Relaxed structures: P-6m2 TaN(10-10) on I4/mmm Ca4Bi2O(001)

5 cells of TaN(10-10) on 2 of Ca4Bi2O(001), with [2-423] along [1-10]; the film is strained by +3.7% and +1.9% in the plane and −0.9% along its normal. The learned potential PET-MAD placed the film on the substrate, for up to three pairs of terminations. DFT then relaxed up to 6 Å on each side of the interface, with the rest of the substrate held and the rest of the film rigid, and the same atoms of each slab alone.

The interface (12 Bi, 24 Ca, 25 N, 6 O and 25 Ta atoms), relaxed in r2SCAN+rVV10:
92
Lattice="4.7218 4.7218 0 -4.7218 4.7218 0 0 0 48" pbc="T T F"
Ca -0.003 4.722 6.517
Ca 4.719 4.722 6.517
Bi 2.355 2.361 6.661
Bi 2.355 7.083 6.661
Ca 0 2.36 9.044
Ca -2.363 4.721 9.043
O -0.001 4.72 8.979
Ca 2.358 4.721 9.043
O 4.721 4.72 8.979
Ca -0.001 7.082 9.044
Bi -2.361 2.361 11.362
Bi 2.361 2.361 11.362
Ca 0 0 11.733
Ca 0 4.722 11.733
Ca -2.361 2.361 14.591
Ca 2.361 2.361 14.591
Bi 0 0 14.962
Bi 0 4.722 14.962
O -2.361 2.361 17.279
Ca 0 2.361 17.279
O 2.361 2.361 17.279
Ca -2.361 4.722 17.279
Ca 2.361 4.722 17.279
Ca 0 7.083 17.279
Bi 0 0 19.595
Bi 0 4.722 19.595
Ca -2.361 2.361 19.966
Ca 2.361 2.361 19.966
Ca 0 0 22.824
Ca 0 4.722 22.824
Bi -2.361 2.361 23.195
Bi 2.361 2.361 23.195
O -4.721 4.721 25.276
O 0.001 4.721 25.256
Ca 0.012 2.361 25.486
Ca -2.356 4.733 25.486
Ca 2.359 4.71 25.488
Ca -0.01 7.082 25.484
Bi -2.359 2.36 27.78
Bi -2.357 7.082 27.807
Ca -4.713 4.718 28.472
Ca 0 4.722 28.517
N 0.438 1.357 30.753
N 1.375 4.289 30.76
N -1.339 5.141 30.758
N -0.404 8.071 30.753
N -2.342 2.353 30.907
Ta -2.343 7.075 31.297
Ta -0.464 3.285 31.467
Ta -3.273 4.236 31.468
Ta 3.309 5.192 31.47
Ta 0.5 6.143 31.467
N 0.969 2.818 33.126
N -0.932 6.61 33.126
N -1.864 3.784 33.171
N -4.704 4.714 33.157
N 1.901 5.645 33.172
Ta -0.924 1.879 33.99
Ta 2.847 3.758 33.965
Ta 0.019 4.714 33.986
Ta -2.81 5.67 33.964
Ta 0.96 7.55 33.99
N 0.491 1.409 35.655
N -2.342 2.353 35.655
N 1.435 4.242 35.655
N -1.398 5.186 35.655
N -0.454 8.02 35.655
Ta -0.454 3.298 36.493
Ta -3.287 4.242 36.493
Ta 3.324 5.186 36.493
Ta 0.491 6.131 36.493
Ta -2.342 7.075 36.493
N 0.961 2.825 38.16
N -1.873 3.769 38.16
N -4.706 4.713 38.16
N 1.905 5.658 38.16
N -0.928 6.602 38.16
Ta -0.92 1.883 39.009
Ta 2.858 3.771 39.009
Ta 0.024 4.716 39.009
Ta -2.809 5.66 39.009
Ta 0.969 7.549 39.009
N 0.494 1.412 40.695
N -2.339 2.356 40.695
N 1.439 4.245 40.695
N -1.394 5.189 40.695
N -0.45 8.023 40.695
Ta -0.45 3.3 41.454
Ta -3.283 4.244 41.454
Ta 3.328 5.189 41.454
Ta 0.495 6.133 41.454
Ta -2.338 7.077 41.454

The strained slab of P-6m2 TaN(10-10) alone (25 N and 25 Ta atoms), relaxed in r2SCAN+rVV10:
50
Lattice="4.7218 4.7218 0 -4.7218 4.7218 0 0 0 24" pbc="T T F"
N 0.495 1.411 6.71
N -2.339 2.356 6.71
N 1.439 4.244 6.71
N -1.394 5.189 6.71
N -0.45 8.022 6.71
Ta -0.45 3.3 7.279
Ta -3.283 4.245 7.279
Ta 3.328 5.189 7.279
Ta 0.495 6.133 7.279
Ta -2.339 7.078 7.279
N 0.966 2.828 9.035
N -1.867 3.772 9.035
N -4.7 4.717 9.035
N 1.911 5.661 9.035
N -0.922 6.605 9.035
Ta -0.922 1.884 9.852
Ta 2.855 3.772 9.852
Ta 0.022 4.717 9.852
Ta -2.811 5.661 9.852
Ta 0.967 7.55 9.852
N 0.494 1.412 11.529
N -2.339 2.356 11.529
N 1.439 4.245 11.529
N -1.394 5.189 11.529
N -0.45 8.022 11.529
Ta -0.45 3.3 12.367
Ta -3.283 4.245 12.367
Ta 3.327 5.189 12.367
Ta 0.494 6.133 12.367
Ta -2.339 7.078 12.367
N 0.964 2.827 14.034
N -1.869 3.771 14.034
N -4.702 4.716 14.034
N 1.909 5.66 14.034
N -0.925 6.604 14.034
Ta -0.916 1.885 14.883
Ta 2.861 3.774 14.883
Ta 0.028 4.718 14.883
Ta -2.805 5.662 14.883
Ta 0.973 7.551 14.883
N 0.498 1.415 16.569
N -2.335 2.359 16.569
N 1.442 4.248 16.569
N -1.391 5.192 16.569
N -0.446 8.025 16.569
Ta -0.446 3.303 17.328
Ta -3.279 4.247 17.328
Ta 3.331 5.191 17.328
Ta 0.498 6.136 17.328
Ta -2.335 7.08 17.328
